Relaxed surfaces of CuZn2GaTe4 (I-4)

Miller indices refer to the conventional cell with roughly a = 6.1 Å, c = 12.1 Å. A slab's termination, or an adsorbate's site, needn't be the most stable one. Unless it was free, the lattice is the bulk crystal's, which may come from another functional.

A (102) slab (5 Cu, 5 Ga, 20 Te and 10 Zn atoms), relaxed in r2SCAN with the first 8 atoms held:
40
Lattice="6.0686 0 0 0 17.1632 0 0 0 22.9426" pbc="T T F"
Te 1.49 17.161 11.421
Ga 3.034 2.145 11.474
Te 1.553 4.338 11.483
Cu 3.034 6.436 11.474
Te 1.545 8.528 11.472
Zn 3.034 10.727 11.474
Te 1.481 12.881 11.522
Zn 3.034 15.017 11.474
Te 1.364 0.003 6.895
Te 1.456 8.587 7.01
Te 1.413 4.294 7.055
Te 1.341 12.849 7.067
Zn 2.595 2.047 7.727
Cu 2.549 10.738 7.723
Zn 2.554 15.053 7.722
Ga 2.628 6.455 7.789
Cu 0.167 17.132 9.18
Te 4.612 2.029 9.34
Zn 6.061 4.232 9.326
Zn 0.069 8.666 9.254
Te 4.512 10.725 9.284
Ga 6.055 12.876 9.285
Te 4.608 15.098 9.344
Te 4.599 6.462 9.429
Te 4.57 6.383 13.537
Ga 6.028 8.566 13.618
Te 4.633 10.818 13.597
Te 4.618 14.949 13.604
Zn 0.016 0.057 13.667
Te 4.505 2.17 13.671
Cu 0.137 12.887 13.744
Zn 0.122 4.228 13.761
Cu 2.53 2.131 15.238
Zn 2.595 6.35 15.218
Zn 2.616 10.752 15.191
Ga 2.578 15.034 15.197
Te 1.379 0.002 15.936
Te 1.357 8.586 15.856
Te 1.408 4.245 16.01
Te 1.425 12.883 15.997

A (110) slab (3 Cu, 3 Ga, 12 Te and 6 Zn atoms), relaxed in r2SCAN with the first 8 atoms held:
24
Lattice="7.4317 0 0 -2.4762 7.007 0 0 0 25.0391" pbc="T T F"
Te 3.68 2.645 11.421
Ga 3.716 0 11.466
Zn -1.238 3.504 11.466
Te -1.266 6.159 11.511
Cu 0 0 13.612
Te 0.007 2.568 13.618
Zn 2.478 3.504 13.612
Te 2.536 6.145 13.606
Te 3.626 2.705 6.89
Te -1.34 6.178 6.992
Zn 3.413 0.266 7.724
Ga 5.841 3.689 7.718
Cu 2.633 3.43 9.196
Te 0.134 2.644 9.307
Te 2.513 6.039 9.319
Zn -2.454 6.997 9.315
Te 3.704 2.619 15.748
Te -1.24 6.151 15.677
Ga -1.239 3.514 15.828
Zn 1.293 6.951 15.931
Cu 2.142 3.821 17.301
Zn 7.002 0.243 17.369
Te -0.037 2.729 17.971
Te 2.365 6.167 18.135

A (103) slab (4 Cu, 4 Ga, 16 Te and 8 Zn atoms), relaxed in r2SCAN with the first 12 atoms held:
32
Lattice="6.0686 0 0 -3.0343 10.9398 0 0 0 27.3204" pbc="T T F"
Zn 3.034 10.098 11.337
Te 4.515 1.261 11.806
Zn 0 3.365 12.179
Te 4.524 5.477 12.547
Ga 0 7.573 13.02
Te -1.481 9.721 13.459
Cu 3.034 0.841 13.862
Te 1.545 2.892 14.27
Zn 3.034 5.048 14.703
Te 1.481 7.151 15.172
Zn 3.034 9.256 15.545
Te 4.524 0.428 15.912
Te 4.244 2.183 7.323
Cu -0.131 0.598 7.954
Te -1.712 6.321 8.055
Zn -0.489 4.118 8.477
Te -1.437 10.434 9.225
Zn -0.334 8.016 9.262
Ga 3.07 1.686 9.631
Te 1.555 3.836 10.08
Cu 3.211 5.86 10.339
Te 1.616 7.872 10.908
Ga 0.025 2.474 16.428
Te 4.66 4.701 16.77
Cu 0.09 6.742 17.35
Te -1.467 8.8 17.608
Zn 3.055 0.091 18.182
Zn 2.65 4.346 18.347
Te 1.382 2.116 18.632
Ga 2.52 8.57 19.182
Te 1.431 6.274 19.511
Te 1.438 10.527 20.288

A (110) slab (6 Cu, 6 Ga, 24 Te and 12 Zn atoms), relaxed in r2SCAN:
48
Lattice="8.5823 0 0 0 12.1353 0 0 0 27.1458" pbc="T T F"
Te 2.206 1.627 6.885
Te 6.344 1.554 7.062
Zn 0.047 0.606 7.609
Cu 4.21 0.433 7.707
Zn 2.215 3.096 9.075
Te 8.566 4.598 9.088
Te 4.305 4.69 9.121
Te 8.567 10.507 9.141
Ga 6.37 3.112 9.185
Te 4.29 10.542 9.174
Ga 2.131 9.318 9.948
Zn 6.43 9.286 9.958
Te 2.102 1.408 11.278
Te 6.516 1.421 11.313
Cu 0.014 12.006 11.323
Cu 4.286 5.824 11.379
Zn 8.568 5.823 11.35
Zn 4.32 12.132 11.45
Te 2.193 7.342 11.56
Te 6.381 7.339 11.587
Ga 2.12 2.882 13.45
Zn 6.45 2.918 13.458
Te 8.571 10.552 13.493
Te 4.268 4.458 13.552
Te 4.314 10.526 13.594
Te 0.011 4.485 13.652
Ga 6.462 8.95 13.696
Zn 2.132 8.985 13.688
Te 2.201 1.272 15.558
Te 6.389 1.274 15.586
Zn 4.263 6.064 15.696
Cu 8.568 5.939 15.822
Te 2.066 7.488 15.833
Zn 0.014 11.89 15.796
Cu 4.296 11.892 15.767
Te 6.48 7.476 15.867
Zn 2.152 3.218 17.188
Ga 6.451 3.251 17.198
Te 0.016 4.439 18.004
Te 4.292 4.474 17.971
Ga 2.212 9.179 17.96
Te 4.277 10.758 18.025
Zn 6.367 9.163 18.07
Te 0.017 10.666 18.058
Cu 4.372 6.501 19.439
Zn 8.535 6.673 19.536
Te 2.239 7.621 20.084
Te 6.376 7.695 20.261
